Relaxed structures: Cmcm Hf3AlN(001) on F-43m CdS(110)

5 cells of Hf3AlN(001) on 4 of CdS(110), with [5-10] along [1-1-1]; the film is strained by +3.5% and +0.7% in the plane and −1.0% along its normal. The learned potential PET-MAD placed the film on the substrate, for up to three pairs of terminations. DFT then relaxed up to 6 Å on each side of the interface, with the rest of the substrate held and the rest of the film rigid, and the same atoms of each slab alone.

The interface (15 Al, 44 Cd, 45 Hf, 15 N and 44 S atoms), relaxed in r2SCAN+rVV10:
163
Lattice="8.2902 5.862 0 -8.2902 5.862 0 0 0 48" pbc="T T F"
S -2.065 1.59 6.947
S 2.08 1.59 6.947
S -2.065 7.452 6.947
S 2.08 7.452 6.947
Cd 0.007 0.443 7.595
Cd -4.138 6.305 7.595
Cd 0.007 6.305 7.595
Cd 4.152 6.305 7.595
Cd -2.067 2.965 9.043
Cd 2.078 2.965 9.043
Cd -2.067 8.827 9.043
Cd 2.078 8.827 9.043
S -4.14 4.418 9.213
S 0.006 4.418 9.213
S 4.151 4.418 9.213
S 0.005 10.28 9.213
S -2.069 1.511 11.184
S 2.076 1.511 11.184
S -2.069 7.373 11.184
S 2.076 7.373 11.184
Cd 0.003 0.048 11.278
Cd -4.142 5.91 11.278
Cd 0.003 5.91 11.278
Cd 4.149 5.91 11.278
Cd -2.072 2.931 13.288
Cd 2.072 2.931 13.288
S -4.145 4.396 13.288
S 0 4.396 13.288
S 4.145 4.396 13.288
Cd -2.073 8.793 13.288
Cd 2.072 8.793 13.288
S 0 10.258 13.288
Cd 0 0 15.361
S -2.073 1.466 15.361
S 2.073 1.466 15.361
Cd -4.145 5.862 15.361
Cd 0 5.862 15.361
Cd 4.145 5.862 15.361
S -2.072 7.327 15.361
S 2.072 7.327 15.361
Cd -2.072 2.931 17.433
Cd 2.072 2.931 17.433
S -4.145 4.396 17.433
S 0 4.396 17.433
S 4.145 4.396 17.433
Cd -2.073 8.793 17.433
Cd 2.072 8.793 17.433
S 0 10.258 17.433
Cd 0 0 19.506
S -2.073 1.466 19.506
S 2.073 1.466 19.506
Cd -4.145 5.862 19.506
Cd 0 5.862 19.506
Cd 4.145 5.862 19.506
S -2.072 7.327 19.506
S 2.072 7.327 19.506
Cd -2.072 2.931 21.578
Cd 2.072 2.931 21.578
S -4.145 4.396 21.578
S 0 4.396 21.578
S 4.145 4.396 21.578
Cd -2.073 8.793 21.578
Cd 2.072 8.793 21.578
S 0 10.258 21.578
Cd 4.14 6.037 23.501
Cd -8.271 5.849 23.638
Cd -0.029 5.849 23.639
Cd -4.149 5.882 23.614
S -2.008 1.509 23.689
S 2.079 1.496 23.715
S -2.089 7.358 23.715
S 1.998 7.371 23.689
S -4.154 4.135 25.422
S 4.135 4.547 25.537
Cd 2.07 3.121 25.647
Cd -2.089 8.986 25.647
S -0.065 4.435 25.74
S 0.046 10.298 25.74
Cd -2.062 2.768 25.998
Cd 2.043 8.632 25.996
Cd 4.133 6.472 27.206
Cd -0.678 0.502 27.26
Cd -4.155 5.873 27.256
Cd 0.659 6.362 27.261
S 2.329 3.206 28.345
S -2.355 9.068 28.345
S -2.288 3.901 28.555
S 2.263 9.764 28.555
Hf 2.468 7.531 29.572
Hf 5.796 7.532 29.572
Hf -4.158 7.663 29.635
Hf 0.822 1.754 29.663
Hf -0.849 7.616 29.663
N 4.132 6.079 30.045
N 0.824 6.105 30.061
N 7.439 6.105 30.061
N -5.903 6.306 30.121
N -2.413 6.306 30.122
Hf -4.158 4.783 30.181
Hf 2.476 4.693 30.426
Hf 5.788 4.693 30.427
Hf -0.839 4.739 30.458
Hf 0.812 10.601 30.457
Al -2.551 3.19 32.179
Al 0.811 3.168 32.199
Al 4.132 3.179 32.199
Hf 4.131 6.688 32.24
Al -0.837 9.03 32.199
Al 2.524 9.052 32.179
Hf -0.878 0.858 32.256
Hf -5.79 6.706 32.258
Hf -2.527 6.707 32.259
Hf 0.851 6.719 32.256
Hf -4.158 4.677 34.025
Hf -0.845 4.662 33.99
Hf 2.477 4.66 34.012
Hf 5.788 4.66 34.012
Hf 0.82 10.524 33.99
N -5.816 6.153 34.415
N -2.5 6.153 34.415
N 0.816 6.153 34.415
N 4.132 6.153 34.415
N 7.448 6.153 34.415
Hf -2.502 1.772 34.789
Hf 0.814 1.772 34.789
Hf -4.16 7.635 34.789
Hf -0.844 7.635 34.789
Hf 2.472 7.634 34.789
Al -4.155 3.298 36.58
Al -0.839 3.298 36.58
Al 2.477 3.298 36.58
Hf -5.815 5.653 36.596
Hf -2.499 5.653 36.596
Hf 0.817 5.653 36.596
Hf 4.133 5.653 36.596
Hf 7.449 5.653 36.596
Al -2.497 9.16 36.58
Al 0.819 9.16 36.58
Hf -2.501 1.779 38.387
Hf 0.815 1.779 38.387
Hf -4.159 7.641 38.387
Hf -0.843 7.641 38.387
Hf 2.473 7.641 38.387
N -5.816 6.172 38.741
N -2.5 6.172 38.741
N 0.816 6.172 38.741
N 4.132 6.172 38.741
N 7.448 6.172 38.741
Hf -4.157 4.661 39.156
Hf -0.841 4.661 39.156
Hf 2.475 4.661 39.156
Hf 5.792 4.661 39.156
Hf 0.817 10.523 39.156
Hf -0.846 0.801 40.848
Hf -5.82 6.663 40.848
Hf -2.504 6.663 40.848
Hf 0.812 6.663 40.848
Hf 4.128 6.663 40.848
Al -2.502 3.204 41.038
Al 0.814 3.204 41.038
Al 4.13 3.204 41.038
Al -0.844 9.066 41.038
Al 2.472 9.066 41.038

The strained slab of Cmcm Hf3AlN(001) alone (15 Al, 45 Hf and 15 N atoms), relaxed in r2SCAN+rVV10:
75
Lattice="8.2902 5.862 0 -8.2902 5.862 0 0 0 25.6" pbc="T T F"
Hf -2.503 1.794 7.166
Hf 0.813 1.794 7.166
Hf -4.161 7.656 7.166
Hf -0.845 7.656 7.166
Hf 2.471 7.656 7.166
N -5.819 6.2 7.332
N -2.503 6.2 7.332
N 0.813 6.2 7.332
N 4.129 6.2 7.332
N 7.445 6.2 7.331
Hf -4.161 4.716 7.793
Hf -0.845 4.716 7.793
Hf 2.471 4.716 7.793
Hf 5.787 4.716 7.793
Hf 0.813 10.578 7.793
Hf -0.845 0.819 9.626
Al -2.503 3.197 9.604
Al 0.813 3.196 9.604
Al 4.13 3.197 9.604
Hf -5.819 6.681 9.626
Hf -2.503 6.681 9.626
Hf 0.813 6.681 9.626
Hf 4.129 6.681 9.626
Al -0.845 9.059 9.604
Al 2.472 9.059 9.604
Hf -4.16 4.659 11.422
Hf -0.844 4.659 11.422
Hf 2.472 4.659 11.422
Hf 5.788 4.659 11.422
Hf 0.814 10.521 11.422
N -5.818 6.147 11.808
N -2.502 6.147 11.808
N 0.814 6.147 11.808
N 4.13 6.147 11.808
N 7.446 6.147 11.808
Hf 0.811 1.767 12.182
Hf -4.163 7.629 12.182
Hf -0.846 7.629 12.182
Hf 2.469 7.629 12.182
Hf 5.786 7.629 12.182
Al -4.157 3.292 13.973
Al -0.841 3.292 13.973
Al 2.475 3.292 13.973
Hf -5.817 5.648 13.989
Hf -2.501 5.648 13.989
Hf 0.815 5.648 13.989
Hf 4.131 5.648 13.989
Hf 7.447 5.648 13.989
Al -2.499 9.155 13.973
Al 0.817 9.155 13.973
Hf -2.503 1.774 15.78
Hf 0.813 1.774 15.78
Hf -4.162 7.636 15.78
Hf -0.846 7.636 15.78
Hf 2.471 7.636 15.78
N -5.819 6.167 16.134
N -2.503 6.167 16.134
N 0.813 6.167 16.134
N 4.13 6.167 16.134
N 7.446 6.167 16.134
Hf -4.159 4.655 16.549
Hf -0.843 4.655 16.549
Hf 2.473 4.655 16.549
Hf 5.789 4.655 16.549
Hf 0.815 10.518 16.549
Hf -0.849 0.795 18.241
Hf -5.823 6.657 18.241
Hf -2.507 6.657 18.241
Hf 0.809 6.657 18.241
Hf 4.125 6.657 18.241
Al -2.505 3.199 18.431
Al 0.811 3.199 18.431
Al 4.128 3.199 18.431
Al -0.847 9.061 18.431
Al 2.469 9.061 18.431

The interface (15 Al, 44 Cd, 45 Hf, 15 N and 44 S atoms), relaxed in r2SCAN+rVV10:
163
Lattice="8.2902 5.862 0 -8.2902 5.862 0 0 0 48" pbc="T T F"
S -2.065 1.59 7.071
S 2.08 1.59 7.071
S -2.065 7.452 7.071
S 2.08 7.452 7.071
Cd 0.007 0.443 7.719
Cd -4.138 6.305 7.719
Cd 0.007 6.305 7.719
Cd 4.152 6.305 7.719
Cd -2.067 2.965 9.168
Cd 2.078 2.965 9.168
Cd -2.067 8.827 9.168
Cd 2.078 8.827 9.168
S -4.14 4.418 9.337
S 0.006 4.418 9.337
S 4.151 4.418 9.337
S 0.005 10.28 9.337
S -2.069 1.511 11.308
S 2.076 1.511 11.308
S -2.069 7.373 11.308
S 2.076 7.373 11.308
Cd 0.003 0.048 11.402
Cd -4.142 5.91 11.402
Cd 0.003 5.91 11.402
Cd 4.149 5.91 11.402
Cd -2.072 2.931 13.413
Cd 2.072 2.931 13.413
S -4.145 4.396 13.413
S 0 4.396 13.413
S 4.145 4.396 13.413
Cd -2.073 8.793 13.413
Cd 2.072 8.793 13.413
S 0 10.258 13.413
Cd 0 0 15.485
S -2.073 1.466 15.485
S 2.073 1.466 15.485
Cd -4.145 5.862 15.485
Cd 0 5.862 15.485
Cd 4.145 5.862 15.485
S -2.072 7.327 15.485
S 2.072 7.327 15.485
Cd -2.072 2.931 17.558
Cd 2.072 2.931 17.558
S -4.145 4.396 17.558
S 0 4.396 17.558
S 4.145 4.396 17.558
Cd -2.073 8.793 17.558
Cd 2.072 8.793 17.558
S 0 10.258 17.558
Cd 0 0 19.63
S -2.073 1.466 19.63
S 2.073 1.466 19.63
Cd -4.145 5.862 19.63
Cd 0 5.862 19.63
Cd 4.145 5.862 19.63
S -2.072 7.327 19.63
S 2.072 7.327 19.63
Cd -2.072 2.931 21.703
Cd 2.072 2.931 21.703
S -4.145 4.396 21.703
S 0 4.396 21.703
S 4.145 4.396 21.703
Cd -2.073 8.793 21.703
Cd 2.072 8.793 21.703
S 0 10.258 21.703
Cd -4.144 5.858 23.725
Cd 4.146 5.979 23.705
S -6.266 7.229 23.718
S -2.023 7.23 23.72
S -2.078 1.557 23.82
Cd 0.101 5.838 23.815
Cd 8.191 5.838 23.814
S 2.079 7.419 23.82
S 4.144 4.34 25.579
Cd 2.111 2.817 25.76
Cd -2.104 3.117 25.823
Cd -2.111 8.681 25.761
Cd 2.107 8.979 25.823
S 0.089 4.345 25.874
S -4.144 4.664 25.95
S -0.087 10.207 25.872
Cd -4.142 6.783 27.453
S 0.937 1.325 27.959
S -2.473 1.754 27.981
S -0.927 7.187 27.961
S 2.482 7.616 27.981
Cd 4.15 4.138 28.154
Cd 0.953 4.42 28.291
Cd -0.945 10.282 28.291
Al -7.226 5.688 29.729
Al -1.056 5.688 29.73
Hf -0.802 2.302 29.792
Hf 2.535 2.264 29.791
Al 2.692 5.931 29.754
Al 5.607 5.931 29.754
Hf -2.526 8.126 29.791
Hf 0.811 8.164 29.792
Hf 4.149 8.48 29.754
Al -4.141 5.711 29.916
Hf 0.864 4.389 31.436
Hf -0.856 10.252 31.436
Hf -5.824 4.335 31.65
Hf -2.458 4.335 31.65
Hf 4.149 4.34 31.56
N -0.8 2.821 31.936
N 2.502 2.831 31.936
N -2.493 8.693 31.936
N 0.809 8.683 31.936
N 4.149 8.689 31.959
Hf 0.859 1.365 32.27
Hf -0.85 7.228 32.27
Hf 2.495 7.22 32.262
Hf 5.804 7.22 32.262
Hf -4.141 7.248 32.374
Hf -0.808 3.349 34.108
Hf -4.141 3.352 34.132
Hf 2.486 3.376 34.113
Al -5.807 5.71 34.131
Al -2.475 5.71 34.13
Al 0.824 5.71 34.078
Al 4.149 5.719 34.099
Al 7.474 5.71 34.078
Hf -2.477 9.238 34.113
Hf 0.817 9.211 34.108
Hf 0.832 1.35 35.92
Hf -4.142 7.212 35.92
Hf -0.826 7.212 35.92
Hf 2.49 7.212 35.92
Hf 5.806 7.212 35.92
N -0.823 2.834 36.294
N 2.493 2.834 36.294
N -2.481 8.696 36.294
N 0.835 8.696 36.294
N 4.151 8.696 36.294
Hf -5.797 4.317 36.656
Hf -2.481 4.317 36.656
Hf 0.835 4.317 36.656
Hf 4.151 4.317 36.656
Hf -0.823 10.179 36.656
Hf -0.824 2.355 38.477
Hf 2.492 2.355 38.477
Al -7.454 5.812 38.489
Al -4.138 5.812 38.489
Al -0.822 5.812 38.489
Al 2.494 5.812 38.489
Al 5.81 5.812 38.489
Hf -2.482 8.217 38.477
Hf 0.834 8.217 38.477
Hf 4.15 8.217 38.477
Hf -5.797 4.296 40.334
Hf -2.481 4.296 40.334
Hf 0.835 4.296 40.334
Hf 4.151 4.296 40.334
Hf -0.823 10.158 40.334
N -0.828 2.789 40.777
N 2.488 2.789 40.777
N -2.486 8.651 40.777
N 0.83 8.651 40.777
N 4.146 8.651 40.777
Hf 0.831 1.335 40.93
Hf -4.143 7.197 40.93
Hf -0.827 7.197 40.93
Hf 2.489 7.197 40.93
Hf 5.805 7.197 40.93

The strained slab of Cmcm Hf3AlN(001) alone (15 Al, 45 Hf and 15 N atoms), relaxed in r2SCAN+rVV10:
75
Lattice="8.2902 5.862 0 -8.2902 5.862 0 0 0 25.6" pbc="T T F"
Al -7.455 5.883 7.157
Al -4.139 5.883 7.157
Al -0.823 5.883 7.157
Al 2.494 5.883 7.157
Al 5.809 5.883 7.157
Hf -0.823 2.416 7.359
Hf 2.493 2.416 7.359
Hf -2.481 8.278 7.359
Hf 0.835 8.278 7.359
Hf 4.151 8.278 7.359
Hf -5.797 4.393 9.03
Hf -2.481 4.393 9.03
Hf 0.835 4.393 9.03
Hf 4.151 4.393 9.03
Hf -0.823 10.255 9.03
N -0.823 2.867 9.452
N 2.493 2.867 9.452
N -2.481 8.729 9.452
N 0.835 8.729 9.452
N 4.151 8.729 9.452
Hf 0.835 1.386 9.822
Hf -4.139 7.248 9.822
Hf -0.823 7.248 9.822
Hf 2.493 7.248 9.822
Hf 5.809 7.248 9.822
Hf -4.139 3.386 11.611
Hf -0.823 3.386 11.611
Hf 2.493 3.386 11.611
Al -5.797 5.732 11.611
Al -2.481 5.732 11.611
Al 0.835 5.732 11.611
Al 4.151 5.732 11.611
Al 7.467 5.732 11.611
Hf -2.481 9.248 11.611
Hf 0.835 9.248 11.611
Hf 0.834 1.387 13.421
Hf -4.14 7.249 13.421
Hf -0.824 7.249 13.421
Hf 2.492 7.249 13.421
Hf 5.808 7.249 13.421
N -0.821 2.871 13.795
N 2.495 2.871 13.795
N -2.479 8.733 13.795
N 0.837 8.733 13.795
N 4.153 8.733 13.795
Hf -5.795 4.355 14.156
Hf -2.479 4.355 14.156
Hf 0.837 4.355 14.156
Hf 4.153 4.355 14.156
Hf -0.821 10.217 14.156
Hf -0.822 2.392 15.978
Hf 2.494 2.392 15.978
Al -7.452 5.85 15.989
Al -4.136 5.85 15.989
Al -0.82 5.85 15.989
Al 2.496 5.85 15.989
Al 5.812 5.85 15.989
Hf -2.48 8.254 15.978
Hf 0.836 8.254 15.978
Hf 4.152 8.254 15.978
Hf -5.795 4.333 17.834
Hf -2.479 4.333 17.834
Hf 0.837 4.333 17.834
Hf 4.153 4.333 17.834
Hf -0.821 10.195 17.834
N -0.826 2.826 18.277
N 2.49 2.826 18.277
N -2.484 8.688 18.277
N 0.832 8.688 18.277
N 4.148 8.688 18.277
Hf 0.833 1.372 18.431
Hf -4.141 7.234 18.431
Hf -0.825 7.234 18.431
Hf 2.491 7.234 18.431
Hf 5.807 7.234 18.431
